Relaxed structures: P63/mmc CrSb(10-10) on Cmm2 V2MoO8(010)

2 cells of CrSb(10-10) on 3 of V2MoO8(010), with [1-210] along [001]; the film is strained by −0.4% and −3.9% in the plane and +2.3% along its normal. The learned potential PET-MAD placed the film on the substrate, for up to three pairs of terminations. DFT then relaxed up to 6 Å on each side of the interface, with the rest of the substrate held and the rest of the film rigid, and the same atoms of each slab alone.

The interface (16 Cr, 9 Mo, 72 O, 16 Sb and 18 V atoms), relaxed in r2SCAN+rVV10:
131
Lattice="0 3.9991 0 -10.9626 0 0 0 0 57.6" pbc="T T F"
O -9.259 3.449 7.222
O -5.604 3.449 7.222
O -1.95 3.449 7.222
O -7.374 1.367 7.389
O -3.72 1.367 7.389
O -0.066 1.367 7.389
V -10.895 3.779 7.626
V -7.241 3.779 7.626
V -3.586 3.779 7.626
O -7.309 3.598 9.361
O -3.655 3.598 9.361
O -0.001 3.598 9.361
O -7.394 1.61 11.232
O -3.74 1.61 11.232
O -0.086 1.61 11.232
O -9.191 3.528 11.239
O -5.537 3.528 11.239
O -1.883 3.528 11.239
Mo -7.438 3.913 11.231
Mo -3.784 3.913 11.231
Mo -0.13 3.913 11.231
O -7.308 3.604 13.097
O -3.654 3.604 13.097
O 0 3.604 13.097
O -7.308 1.577 14.822
O -3.654 1.577 14.822
O 0 1.577 14.822
V -7.308 3.973 14.83
V -3.654 3.973 14.83
V 0 3.973 14.83
O -9.136 3.65 15.232
O -5.481 3.65 15.232
O -1.827 3.65 15.232
O -7.308 3.65 16.809
O -3.654 3.65 16.809
O 0 3.65 16.809
O -9.136 1.577 17.219
O -5.481 1.577 17.219
O -1.827 1.577 17.219
V -9.136 3.973 17.211
V -5.481 3.973 17.211
V -1.827 3.973 17.211
O -9.136 3.604 18.943
O -5.481 3.604 18.943
O -1.827 3.604 18.943
O -9.136 1.603 20.82
O -5.481 1.603 20.82
O -1.827 1.603 20.82
O -7.308 3.535 20.82
O -3.654 3.535 20.82
O 0 3.535 20.82
Mo -9.136 3.897 20.82
Mo -5.481 3.897 20.82
Mo -1.827 3.897 20.82
O -9.136 3.604 22.697
O -5.481 3.604 22.697
O -1.827 3.604 22.697
O -9.136 1.577 24.421
O -5.481 1.577 24.421
O -1.827 1.577 24.421
V -9.136 3.973 24.429
V -5.481 3.973 24.429
V -1.827 3.973 24.429
O -7.308 3.65 24.831
O -3.654 3.65 24.831
O 0 3.65 24.831
O -9.136 3.65 26.408
O -5.481 3.65 26.408
O -1.827 3.65 26.408
O -7.308 1.577 26.818
O -3.654 1.577 26.818
O 0 1.577 26.818
V -7.308 3.973 26.81
V -3.654 3.973 26.81
V 0 3.973 26.81
O -7.308 3.604 28.542
O -3.654 3.604 28.542
O 0 3.604 28.542
O -7.306 1.575 30.445
O -3.648 1.56 30.438
O -9.133 3.491 30.44
Mo -10.954 3.873 30.391
Mo -7.306 3.873 30.383
Mo -3.648 3.858 30.396
O -10.959 1.575 30.451
O -5.492 3.508 30.47
O -1.811 3.507 30.476
O -3.66 3.503 32.331
O -10.891 3.597 32.388
O -7.373 3.577 32.371
V -7.204 3.734 34.033
V -3.7 3.736 34.017
V -0.12 3.716 34.057
O -3.669 1.329 34.235
O -10.949 1.3 34.443
O -7.27 1.322 34.364
O -5.503 3.376 34.393
O -1.796 3.385 34.361
O -9.066 3.303 34.717
Sb -9.017 3.139 36.708
Sb -3.494 3.138 36.874
Cr -10.41 1.141 37.899
Cr -7.602 1.138 37.918
Cr -4.859 1.138 38.034
Cr -2.118 1.142 38.037
Sb -6.263 3.14 39.233
Sb -0.766 3.144 39.262
Sb -9.023 1.147 40.362
Sb -3.569 1.146 40.417
Cr -7.66 3.147 41.642
Cr -2.174 3.147 41.646
Cr -10.366 3.147 41.654
Cr -4.901 3.147 41.661
Sb -6.278 1.148 42.852
Sb -0.797 1.148 42.852
Sb -9.019 3.147 44.081
Sb -3.538 3.147 44.081
Cr -10.389 1.148 45.31
Cr -7.649 1.148 45.31
Cr -4.908 1.148 45.31
Cr -2.167 1.148 45.31
Sb -6.278 3.147 46.539
Sb -0.797 3.147 46.539
Sb -9.019 1.148 47.768
Sb -3.538 1.148 47.768
Cr -10.389 3.147 48.998
Cr -7.649 3.147 48.998
Cr -4.908 3.147 48.998
Cr -2.167 3.147 48.998
Sb -6.278 1.148 50.227
Sb -0.797 1.148 50.227

The strained slab of P63/mmc CrSb(10-10) alone (16 Cr and 16 Sb atoms), relaxed in r2SCAN+rVV10:
32
Lattice="0 3.9991 0 -10.9626 0 0 0 0 26.88" pbc="T T F"
Sb -9.01 3.2 6.744
Sb -3.529 3.2 6.744
Cr -10.362 1.201 7.987
Cr -7.658 1.201 7.988
Cr -4.88 1.201 7.987
Cr -2.177 1.201 7.988
Sb -6.269 3.2 9.207
Sb -0.788 3.2 9.207
Sb -9.01 1.201 10.38
Sb -3.529 1.201 10.38
Cr -10.373 3.2 11.629
Cr -7.647 3.2 11.629
Cr -4.891 3.2 11.629
Cr -2.166 3.2 11.629
Sb -6.269 1.201 12.825
Sb -0.788 1.201 12.825
Sb -9.01 3.2 14.055
Sb -3.529 3.2 14.055
Cr -10.38 1.201 15.284
Cr -7.64 1.201 15.284
Cr -4.899 1.201 15.284
Cr -2.159 1.201 15.284
Sb -6.269 3.2 16.513
Sb -0.788 3.2 16.513
Sb -9.01 1.201 17.742
Sb -3.529 1.201 17.742
Cr -10.38 3.2 18.971
Cr -7.64 3.2 18.971
Cr -4.899 3.2 18.971
Cr -2.159 3.2 18.971
Sb -6.269 1.201 20.201
Sb -0.788 1.201 20.201
